Relaxed structures from a DFT study of these cases:
- an O vacancy with added N near the interface of amorphous HfO2 on amorphous In3GaZn2O8
- an O vacancy near the interface of amorphous HfO2 on amorphous In3GaZn2O8

They can include metastable forms and reference structures, such as a clean host or a free molecule. Learned potentials proposed many of the starting structures, and made any amorphous part.

A periodic cell (Ga10Hf40In30NO159Zn20, charge +4, net moment 1 μB), relaxed in r2SCAN:
260
Lattice="11 0 0 0 11 0 0 0 26.6804" pbc="T T T"
O 4.305 5.778 0.341
In 1.71 9.3 0.295
O 5.09 0.007 0.518
O 3.459 8.293 0.743
Ga 0.821 4.117 0.757
O 10.488 5.42 0.89
In 9.622 1.85 0.975
Zn 5.078 1.89 1.068
O 0.389 7.816 1.142
O 6.964 5.321 1.436
Zn 6.896 7.422 1.436
O 7.412 9.665 1.491
O 8.845 7.361 1.607
In 9.617 9.406 1.817
O 0.559 2.644 1.909
O 0.704 10.237 1.938
In 1.861 0.986 2.046
O 1.917 5.058 2.023
In 4.849 9.524 1.994
In 3.649 6.514 2.144
Zn 7.223 0.411 2.315
In 8.858 5.27 2.308
O 3.561 2.194 2.38
Ga 0.722 6.483 2.415
O 9.234 0.416 2.495
Zn 5.92 4.112 2.477
O 6.375 2.253 2.554
O 9.11 3.207 2.735
O 5.377 7.62 2.775
O 3.14 10.444 2.965
Zn 3.008 3.798 3.31
O 2.108 7.345 3.319
O 4.581 5.015 3.484
O 5.807 10.695 3.566
O 10.508 5.873 3.661
In 1.567 9.263 3.735
Zn 4.325 0.932 3.76
In 10.966 3.442 3.938
O 10.289 9.082 3.907
Zn 7.769 2.403 3.954
O 0.705 1.303 4.215
O 7.883 5.606 4.218
In 9.99 0.127 4.519
In 5.789 6.556 4.647
In 9.254 7.359 4.653
O 1.848 3.824 4.858
O 7.297 8.055 4.919
O 8.043 0.655 4.951
In 6.68 9.916 5.328
O 3.559 1.438 5.41
O 9.755 3.599 5.611
O 7.045 3.048 5.652
O 3.876 6.859 5.717
Ga 8.057 4.621 5.818
O 1.9 9.206 5.796
In 1.587 1.415 6.144
In 2.644 5.217 6.203
O 6.287 5.443 6.338
O 4.768 9.726 6.318
O 10.782 0.065 6.502
O 9.893 7.952 6.542
Ga 3.432 8.441 6.501
Ga 4.278 0.452 6.778
Zn 5.473 3.534 6.778
In 7.651 1.403 6.933
Zn 0.339 9.162 6.933
O 7.496 10.33 7.229
O 0.964 5.509 7.349
O 5.596 1.534 7.417
O 8.788 5.305 7.413
O 3.805 4.115 7.488
In 10.533 3.947 7.598
O 2.772 0.47 7.822
O 0.87 2.304 7.929
Ga 9.07 7.067 7.875
O 9.099 2.263 8.092
Zn 6.443 5.967 8.146
O 3.04 8.158 8.323
In 10.398 0.544 8.515
O 6.386 3.998 8.744
O 7.487 7.528 8.738
O 0.597 9.692 8.866
Zn 1.201 6.382 8.995
In 7.074 9.647 9.11
Zn 2.183 2.03 9.348
O 10.294 7.006 9.257
In 2.703 10.018 9.334
Zn 5.443 1.231 9.382
In 4.418 4.335 9.512
O 7.299 1.099 9.74
In 8.059 3.289 9.712
O 9.129 9.94 9.74
O 4.928 10.334 9.659
O 10.129 4.215 9.752
O 5.314 6.304 9.846
O 4.069 2.37 9.974
O 2.671 5.423 10.065
In 3.561 7.319 10.199
Ga 10.579 8.719 10.215
O 10.514 1.119 10.488
O 1.284 7.58 10.661
O 2.381 0.433 10.788
Ga 9.815 5.856 10.751
O 8.014 5.174 11.021
In 6.991 6.991 11.026
O 6.622 9.016 11.145
In 8.618 0.509 11.207
O 1.717 2.913 11.164
O 9.135 7.538 11.417
In 10.673 2.96 11.519
O 3.465 8.918 11.504
Ga 5.066 9.928 11.569
O 8.558 2.668 11.742
Zn 0.805 0.288 11.846
In 3.581 1.875 11.983
In 2.066 4.772 11.998
O 0.019 9.513 12.003
O 10.872 5.122 12.167
O 4.115 3.991 12.253
O 5.464 0.752 12.383
Zn 8.243 4.34 12.739
In 1.622 8.168 12.654
O 5.996 6.369 12.873
O 8.276 10.577 12.992
O 10.881 1.452 13.129
In 9.384 8.685 13.12
Ga 4.549 5.371 13.339
O 2.887 6.394 13.268
N 6.639 2.116 13.648
O 6.425 3.256 13.625
O 5.173 9.586 13.563
O 2.7 0.971 13.656
O 10.937 7.344 13.805
O 1.338 3.898 13.907
Zn 5.994 7.851 14.072
Hf 6.605 10.954 14.096
Zn 3.414 10.27 14.321
O 9.059 4.75 14.356
Hf 0.017 5.454 14.381
O 7.853 8.295 14.429
O 2.271 8.661 14.617
Zn 9.784 0.825 14.67
Hf 1.22 2.023 14.681
O 4.424 5.256 15.195
O 0.439 0.011 15.426
O 8.122 0.433 15.414
O 10.402 2.646 15.535
Zn 8.403 6.855 15.523
Hf 3.103 7.019 15.499
O 4.925 7.919 15.714
O 4.863 2.309 15.768
O 1.503 5.808 15.89
O 5.816 10.74 16.079
Hf 5.724 4.022 16.229
O 7.14 5.487 16.228
O 10.009 5.964 16.237
O 3.054 10.556 16.239
O 7.432 2.831 16.349
O 2.301 2.299 16.366
Hf 9.135 3.959 16.429
Hf 1.241 9.762 16.716
Hf 4.19 0.98 16.992
O 7.575 7.854 17.152
Hf 5.773 8.955 17.213
Hf 7.751 0.962 17.312
O 2.425 7.841 17.308
O 10.725 8.305 17.386
O 10.96 4.14 17.671
Hf 0.583 6.425 17.669
O 9.426 10.701 17.71
Hf 1.79 3.338 17.951
O 9.189 2.109 18.247
O 5.542 4.433 18.177
Hf 7.027 6.118 18.239
O 5.92 1.311 18.341
O 8.462 4.684 18.26
Hf 8.995 8.831 18.398
O 5.272 7.393 18.469
O 4.439 9.981 18.465
O 7.164 10.028 18.504
O 1.265 10.723 18.471
O 3.418 2.101 18.655
O 2.104 5.198 18.716
O 0.873 2.113 19.19
Hf 10.416 0.589 19.286
Hf 3.55 8.195 19.45
Hf 9.896 3.722 19.498
O 10.609 5.968 19.507
O 8.217 7.199 19.52
Hf 5.223 2.934 19.609
O 1.482 7.785 19.794
O 9.972 9.508 20.032
Hf 2.459 0.77 20.109
Hf 5.876 10.678 20.051
O 6.895 2.748 20.507
O 4.546 1.125 20.704
O 9.774 1.977 20.726
Hf 1.465 5.821 20.662
O 3.606 6.589 20.656
O 2.701 9.811 20.744
O 8.633 4.62 20.756
O 5.027 9.06 20.895
O 0.618 0.238 21.023
O 0.405 4.04 21.019
O 4.339 3.821 21.154
Hf 9.246 6.443 21.179
Hf 0.684 9.131 21.246
O 7.319 10.735 21.352
O 2.291 2.01 21.71
O 0.069 7.042 21.901
Hf 0.275 2.197 22.126
O 8.018 7.709 22.13
Hf 7.491 3.66 22.156
Hf 4.328 5.614 22.331
O 6.353 5.352 22.364
O 2.196 5.687 22.541
Hf 3.873 9.217 22.648
Hf 4.134 2.223 22.716
Hf 8.195 9.629 22.69
O 1.95 8.624 22.836
O 10.207 9.463 22.813
O 4.191 0.115 23.117
O 8.769 5.388 23.108
O 6.181 2.44 23.251
O 8.928 2.671 23.303
O 4.784 7.465 23.289
O 3.992 4.099 23.644
O 0.587 0.731 23.738
O 0.454 3.312 23.823
Hf 7.213 6.699 23.849
Hf 1.311 6.927 23.862
O 8.617 0 24.259
O 7.241 8.754 24.269
O 3.21 1.89 24.58
Hf 9.738 4.239 24.577
Hf 7.516 1.752 24.719
Hf 10.493 10.295 24.728
O 6.12 0.259 24.928
O 10.885 5.966 24.902
O 3.725 9.262 24.867
O 5.704 5.837 24.99
O 2.79 6.347 25.029
Hf 4.118 0.172 25.3
Hf 1.17 1.928 25.301
O 0.575 8.548 25.257
O 8.019 3.583 25.479
O 8.354 6.369 25.514
Hf 3.848 4.345 25.631
Hf 4.446 7.434 25.644
Hf 7.251 9.945 26.112
O 10.85 0.591 26.232
O 10.579 3.14 26.196
O 9.267 9.201 26.229
O 5.292 3.168 26.342
O 2.148 3.556 26.293
Zn 6.736 4.746 26.305
Hf 10.001 7.164 26.374
O 2.385 0.361 26.53
O 6.042 8.306 26.551
O 7.918 1.013 26.656

A periodic cell (Ga10Hf40In30NO159Zn20, charge +4, net moment 1 μB), relaxed in r2SCAN:
260
Lattice="11 0 0 0 11 0 0 0 26.6804" pbc="T T T"
O 4.267 5.806 0.333
In 1.689 9.326 0.29
O 5.088 0.021 0.502
O 3.436 8.316 0.732
Ga 0.796 4.134 0.752
O 10.471 5.44 0.889
In 9.598 1.865 0.97
Zn 5.08 1.903 1.066
O 0.368 7.833 1.131
O 6.948 5.323 1.429
Zn 6.874 7.43 1.438
O 7.404 9.691 1.492
O 8.822 7.369 1.592
In 9.601 9.41 1.822
O 0.534 2.656 1.895
O 0.685 10.252 1.933
In 1.844 1.003 2.045
O 1.895 5.061 2.032
In 4.836 9.531 1.982
In 3.635 6.521 2.151
In 8.841 5.278 2.311
Zn 7.219 0.412 2.364
O 3.548 2.207 2.368
Ga 0.703 6.496 2.405
O 9.225 0.426 2.493
Zn 5.922 4.107 2.48
O 6.355 2.246 2.583
O 9.087 3.211 2.739
O 5.36 7.624 2.776
O 3.128 10.459 2.946
Zn 2.998 3.805 3.316
O 2.091 7.362 3.299
O 4.574 5.012 3.474
O 5.789 10.683 3.571
Zn 4.326 0.946 3.741
O 10.495 5.879 3.656
In 1.559 9.279 3.728
In 10.956 3.447 3.933
O 10.276 9.078 3.913
Zn 7.762 2.405 3.989
O 0.702 1.3 4.19
O 7.87 5.572 4.229
In 9.981 0.132 4.516
In 5.787 6.525 4.655
In 9.249 7.346 4.678
O 1.846 3.793 4.875
O 7.291 8.034 4.885
O 8.029 0.633 4.961
In 6.668 9.888 5.324
O 3.565 1.43 5.4
O 9.76 3.575 5.614
O 7.056 3.011 5.707
O 3.864 6.811 5.701
Ga 8.054 4.594 5.837
O 1.901 9.175 5.784
In 1.589 1.439 6.116
In 2.654 5.168 6.247
O 4.748 9.689 6.297
O 6.29 5.419 6.359
O 10.794 0.06 6.482
Ga 3.424 8.393 6.486
O 9.905 7.904 6.569
Ga 4.273 0.419 6.755
Zn 5.488 3.491 6.834
Zn 0.327 9.149 6.896
In 7.65 1.333 6.982
O 7.494 10.25 7.223
O 5.591 1.475 7.429
O 8.806 5.269 7.423
O 0.968 5.473 7.378
O 3.822 4.088 7.54
In 10.523 3.919 7.62
O 2.764 0.452 7.799
O 0.879 2.288 7.923
Ga 9.131 7.01 7.93
O 9.111 2.217 8.115
Zn 6.477 5.924 8.174
O 3.03 8.077 8.31
In 10.443 0.531 8.506
O 6.408 3.967 8.784
O 7.539 7.445 8.774
O 0.601 9.664 8.822
Zn 1.26 6.407 8.995
In 7.087 9.529 9.104
Zn 2.231 1.988 9.311
O 10.342 6.929 9.329
In 2.698 9.967 9.271
Zn 5.44 1.087 9.398
In 4.442 4.311 9.577
O 4.919 10.164 9.62
O 7.314 0.971 9.674
O 9.157 9.837 9.73
In 8.041 3.211 9.767
O 10.067 4.163 9.779
O 4.11 2.315 9.932
O 5.353 6.274 9.887
O 2.7 5.46 10.081
In 3.635 7.351 10.237
Ga 10.635 8.679 10.205
O 10.562 1.013 10.506
O 1.373 7.695 10.636
O 2.43 0.339 10.77
Ga 9.766 5.753 10.841
O 1.748 2.846 11.112
In 8.621 0.371 11.161
In 6.99 6.882 11.151
O 6.68 8.951 11.176
O 7.998 5.026 11.266
O 9.114 7.439 11.443
In 10.698 2.889 11.489
Ga 5.128 9.887 11.588
O 8.617 2.476 11.702
O 3.598 8.799 11.715
Zn 0.863 0.237 11.844
In 3.665 1.808 11.934
In 2.09 4.71 11.957
O 0.01 9.476 12.049
O 5.49 0.659 12.188
O 4.141 3.997 12.188
O 10.93 5.043 12.172
In 1.633 8.113 12.684
Zn 8.121 3.917 12.929
O 5.91 6.412 12.967
In 9.391 8.586 13.116
O 8.357 10.621 13.068
O 10.973 1.48 13.184
O 2.82 6.33 13.344
Ga 4.519 5.324 13.378
O 2.785 0.864 13.6
O 6.678 2.597 13.611
O 5.339 9.699 13.692
O 10.96 7.226 13.811
O 1.449 3.802 13.854
Hf 6.573 0.279 14.05
Zn 6.042 7.92 14.143
Zn 3.504 10.168 14.295
Zn 9.806 0.483 14.4
N 5.691 2.95 14.401
O 9.289 4.284 14.426
Hf 0.094 5.312 14.376
O 7.934 8.191 14.454
Hf 1.382 1.945 14.659
O 2.245 8.662 14.659
O 5.254 1.807 15.033
O 4.352 5.268 15.249
O 8.182 0.706 15.343
O 0.446 0.009 15.4
Hf 3.079 6.982 15.52
Zn 8.529 6.936 15.669
O 4.866 7.962 15.751
O 1.529 5.686 15.977
O 0.165 2.868 16.052
O 5.951 10.795 16.137
O 2.832 2.409 16.152
Hf 5.838 4.247 16.246
O 6.998 5.725 16.214
O 10.028 5.902 16.19
O 3.08 10.583 16.228
O 7.423 2.966 16.42
Hf 9.307 3.857 16.521
Hf 1.255 9.722 16.687
Hf 4.219 1.012 16.901
Hf 7.719 1.015 17.245
O 7.572 7.938 17.199
Hf 5.759 9.015 17.212
O 2.37 7.847 17.307
O 10.671 8.328 17.357
Hf 1.673 3.359 17.633
Hf 0.552 6.441 17.704
O 9.383 10.779 17.683
O 10.897 4.353 17.869
O 9.232 2.23 18.127
O 5.871 1.47 18.207
O 5.549 4.548 18.215
O 8.454 4.819 18.164
Hf 7.024 6.227 18.332
Hf 8.982 8.921 18.426
O 4.422 10.089 18.437
O 1.256 10.727 18.411
O 3.376 2.133 18.545
O 5.262 7.487 18.507
O 7.143 10.123 18.546
O 2.057 5.129 18.707
O 0.889 2.162 19.027
Hf 10.434 0.682 19.203
Hf 9.835 3.822 19.545
Hf 3.531 8.263 19.466
Hf 5.144 3.011 19.561
O 10.575 6.092 19.579
O 8.203 7.313 19.573
O 1.473 7.815 19.794
Hf 2.443 0.853 20.03
O 9.984 9.594 20.014
Hf 5.851 10.747 20.064
O 6.827 2.768 20.462
Hf 1.457 5.834 20.635
O 3.594 6.645 20.648
O 4.498 1.194 20.651
O 9.75 2.026 20.654
O 8.486 4.737 20.688
O 2.674 9.878 20.716
O 5.005 9.128 20.882
O 0.604 0.319 20.956
O 0.309 4.092 21.041
O 4.312 3.883 21.145
Hf 9.237 6.504 21.227
Hf 0.675 9.196 21.23
O 7.258 10.796 21.402
O 2.252 2.081 21.66
O 0.066 7.102 21.934
Hf 0.237 2.219 22.107
Hf 7.433 3.686 22.118
O 7.986 7.759 22.149
Hf 4.299 5.663 22.335
O 6.322 5.381 22.385
O 2.171 5.713 22.518
Hf 4.089 2.273 22.691
Hf 3.857 9.267 22.65
Hf 8.162 9.677 22.706
O 1.939 8.68 22.826
O 10.182 9.521 22.789
O 4.168 0.169 23.095
O 8.759 5.423 23.079
O 6.144 2.473 23.223
O 8.898 2.708 23.245
O 4.781 7.515 23.274
O 3.969 4.136 23.637
O 0.564 0.76 23.716
O 0.428 3.333 23.807
Hf 1.283 6.968 23.838
Hf 7.185 6.733 23.854
O 8.605 0.04 24.258
O 7.219 8.79 24.285
O 3.176 1.928 24.561
Hf 9.717 4.269 24.552
Hf 7.491 1.781 24.691
Hf 10.477 10.321 24.721
O 6.101 0.294 24.91
O 10.871 5.992 24.89
O 3.722 9.307 24.854
O 5.679 5.875 24.996
O 2.783 6.384 24.991
O 0.559 8.575 25.243
Hf 4.1 0.219 25.288
Hf 1.143 1.96 25.286
O 7.985 3.617 25.429
O 8.34 6.382 25.498
Hf 3.822 4.375 25.625
Hf 4.422 7.47 25.646
Hf 7.226 9.983 26.122
O 10.835 0.616 26.218
O 10.544 3.166 26.179
O 9.248 9.225 26.221
O 5.262 3.19 26.339
O 2.117 3.59 26.276
Zn 6.713 4.762 26.296
Hf 9.981 7.186 26.367
O 2.371 0.389 26.52
O 7.896 1.054 26.634
O 6.02 8.333 26.563

A periodic cell (Ga10Hf40In30NO159Zn20, charge +2, net moment 1 μB), relaxed in r2SCAN:
260
Lattice="11 0 0 0 11 0 0 0 26.6804" pbc="T T T"
O 4.318 5.765 0.326
In 1.711 9.289 0.289
O 5.073 0.007 0.518
Ga 0.832 4.106 0.748
O 3.466 8.286 0.729
O 10.492 5.409 0.89
In 9.623 1.848 0.973
Zn 5.067 1.886 1.076
O 0.39 7.808 1.132
O 6.976 5.319 1.43
Zn 6.899 7.422 1.428
O 7.41 9.661 1.481
O 8.848 7.357 1.595
In 9.618 9.4 1.815
O 0.56 2.642 1.911
O 0.705 10.227 1.934
O 1.925 5.059 2.005
In 4.843 9.525 1.991
In 1.853 0.979 2.062
In 3.653 6.51 2.124
Zn 7.222 0.411 2.312
In 8.865 5.272 2.322
O 3.558 2.184 2.396
Ga 0.726 6.478 2.408
O 9.231 0.411 2.494
O 6.389 2.262 2.542
Zn 5.928 4.117 2.472
O 9.111 3.206 2.751
O 5.375 7.62 2.76
O 3.13 10.433 2.974
Zn 3.018 3.802 3.32
O 2.114 7.348 3.299
O 4.588 5.023 3.473
O 5.798 10.703 3.561
O 10.508 5.897 3.658
Zn 4.302 0.914 3.792
In 1.556 9.254 3.753
O 10.281 9.091 3.908
Zn 7.749 2.42 3.981
In 10.969 3.443 3.959
O 0.698 1.304 4.22
O 7.884 5.622 4.224
In 9.965 0.139 4.531
In 5.777 6.578 4.655
In 9.242 7.371 4.669
O 1.85 3.874 4.844
O 7.284 8.091 4.875
O 8.022 0.682 4.968
In 6.659 9.939 5.346
O 3.537 1.43 5.431
O 9.774 3.654 5.628
O 7.045 3.076 5.684
O 3.866 6.892 5.717
Ga 8.064 4.646 5.84
O 1.871 9.19 5.813
In 1.561 1.382 6.172
In 2.632 5.247 6.225
O 6.3 5.485 6.344
O 4.741 9.734 6.325
O 10.738 0.101 6.511
O 9.873 7.981 6.545
Ga 3.407 8.449 6.557
Ga 4.26 0.459 6.826
Zn 5.486 3.567 6.852
In 7.624 1.425 6.99
Zn 0.302 9.204 6.95
O 7.475 10.348 7.233
O 5.566 1.559 7.442
O 8.799 5.35 7.418
O 0.987 5.574 7.4
O 3.817 4.194 7.513
In 10.549 4.016 7.641
O 2.716 0.419 7.803
O 0.863 2.346 7.918
Ga 9.1 7.098 7.917
O 9.091 2.33 8.091
Zn 6.423 6.04 8.146
O 2.979 8.111 8.374
In 10.352 0.597 8.552
O 7.513 7.578 8.749
O 6.378 4.067 8.779
O 0.53 9.748 8.852
Zn 1.308 6.591 8.992
In 7.048 9.695 9.134
O 10.349 7.05 9.271
Zn 2.132 2.064 9.358
In 2.633 9.998 9.362
Zn 5.406 1.234 9.46
In 4.387 4.412 9.561
O 4.88 10.3 9.607
O 7.283 1.15 9.697
In 8.062 3.377 9.735
O 10.094 4.29 9.77
O 5.321 6.385 9.793
O 9.094 10.036 9.756
O 4.011 2.42 9.891
O 2.68 5.574 10.151
Ga 10.525 8.79 10.255
In 3.643 7.416 10.387
O 10.488 1.215 10.505
O 2.311 0.478 10.736
O 1.314 7.84 10.677
Ga 9.821 5.927 10.798
In 6.989 7.055 11.041
In 8.563 0.618 11.247
O 1.722 2.994 11.176
O 8.025 5.266 11.153
O 6.608 9.076 11.162
O 9.162 7.662 11.37
In 10.688 3.062 11.575
Ga 5.072 10.029 11.608
O 8.6 2.75 11.707
O 3.499 8.989 11.691
Zn 0.77 0.365 11.851
In 3.56 1.898 11.935
O 4.142 4.036 12.149
In 2.144 4.825 12.08
O 10.905 9.639 12.053
O 5.343 0.79 12.157
O 10.943 5.243 12.157
O 5.581 6.658 12.664
In 1.452 8.26 12.745
Zn 8.148 4.282 12.869
O 8.076 10.754 13.034
In 9.215 8.842 13.108
O 10.848 1.504 13.154
Ga 5.117 5.027 13.311
O 6.581 2.496 13.43
O 2.335 6.413 13.473
O 2.643 0.964 13.604
O 5.228 9.863 13.687
N 6.506 3.724 13.934
O 1.292 3.858 13.92
O 10.75 7.503 13.902
Zn 5.899 8.049 13.981
Hf 6.413 0.485 14.184
O 7.785 7.982 14.239
Zn 3.386 10.279 14.288
O 9.289 4.659 14.36
Hf 0.141 5.592 14.359
Zn 9.766 0.79 14.664
Hf 1.223 2.014 14.693
O 2.236 8.696 14.712
O 4.459 5.205 15.078
O 8.086 0.449 15.408
Hf 3.127 6.91 15.396
O 0.442 10.946 15.394
O 5.093 2.03 15.534
Zn 8.481 6.777 15.459
O 10.447 2.485 15.669
O 4.897 7.906 15.674
Hf 5.825 3.88 16.048
O 1.57 5.73 15.981
O 7.188 5.408 16.178
O 3.068 10.588 16.238
O 5.872 10.718 16.184
O 2.475 2.378 16.293
O 10.083 5.961 16.259
O 7.528 2.782 16.438
Hf 9.237 3.926 16.387
Hf 1.277 9.686 16.634
Hf 4.26 0.928 16.964
O 7.604 7.806 17.089
Hf 5.804 8.886 17.164
Hf 7.789 0.896 17.328
O 2.476 7.78 17.323
O 10.765 8.277 17.39
O 10.997 4.091 17.684
Hf 0.639 6.42 17.696
O 9.451 10.633 17.689
Hf 1.838 3.311 17.913
O 5.596 4.354 18.106
O 8.515 4.628 18.246
Hf 7.04 6.009 18.152
O 9.224 2.013 18.325
O 5.957 1.275 18.361
O 5.293 7.335 18.438
Hf 9.003 8.762 18.372
O 1.298 10.656 18.444
O 4.457 9.933 18.452
O 7.194 9.952 18.523
O 3.46 2.059 18.622
O 2.147 5.128 18.753
O 0.924 2.054 19.15
Hf 10.464 0.522 19.253
Hf 3.554 8.134 19.364
Hf 9.928 3.652 19.487
O 10.638 5.914 19.518
O 8.226 7.123 19.475
Hf 5.258 2.916 19.559
O 1.481 7.717 19.762
O 9.984 9.438 20.023
Hf 5.899 10.627 20.03
Hf 2.497 0.704 20.05
O 6.914 2.739 20.5
O 3.613 6.567 20.649
O 4.57 1.082 20.685
O 9.835 1.91 20.746
Hf 1.483 5.763 20.66
O 2.728 9.737 20.707
O 8.694 4.561 20.774
O 5.065 9.019 20.889
O 0.667 0.175 21.001
O 0.454 3.977 21.012
O 4.363 3.787 21.133
Hf 9.256 6.409 21.131
Hf 0.706 9.078 21.212
O 7.335 10.722 21.351
O 2.33 1.953 21.67
O 0.074 7.001 21.901
Hf 0.336 2.143 22.097
Hf 7.497 3.638 22.147
O 8.039 7.683 22.11
O 6.367 5.335 22.342
Hf 4.342 5.577 22.298
O 2.212 5.652 22.546
Hf 3.893 9.18 22.601
Hf 4.153 2.182 22.678
Hf 8.216 9.603 22.665
O 1.964 8.586 22.817
O 10.227 9.443 22.803
O 4.208 0.075 23.1
O 8.768 5.361 23.115
O 6.189 2.415 23.251
O 8.909 2.646 23.316
O 4.794 7.432 23.282
O 4.006 4.067 23.625
O 0.621 0.691 23.736
O 0.454 3.267 23.811
Hf 7.223 6.681 23.826
Hf 1.316 6.903 23.844
O 7.257 8.735 24.248
O 8.623 10.975 24.253
O 3.218 1.857 24.556
Hf 9.747 4.206 24.56
Hf 7.522 1.737 24.715
Hf 10.504 10.274 24.711
O 6.126 0.237 24.929
O 10.89 5.94 24.895
O 3.728 9.236 24.852
O 5.717 5.811 24.977
O 2.793 6.326 25.026
O 0.581 8.526 25.247
Hf 4.122 0.144 25.281
Hf 1.182 1.903 25.294
O 8.039 3.559 25.5
O 8.352 6.37 25.509
Hf 3.861 4.329 25.609
Hf 4.455 7.417 25.62
Hf 7.268 9.925 26.095
O 10.848 0.579 26.22
O 10.597 3.129 26.194
O 9.278 9.186 26.224
O 5.298 3.156 26.341
O 2.164 3.537 26.284
Zn 6.752 4.739 26.299
Hf 10.006 7.145 26.364
O 2.387 0.343 26.52
O 6.049 8.294 26.531
O 7.928 0.993 26.653
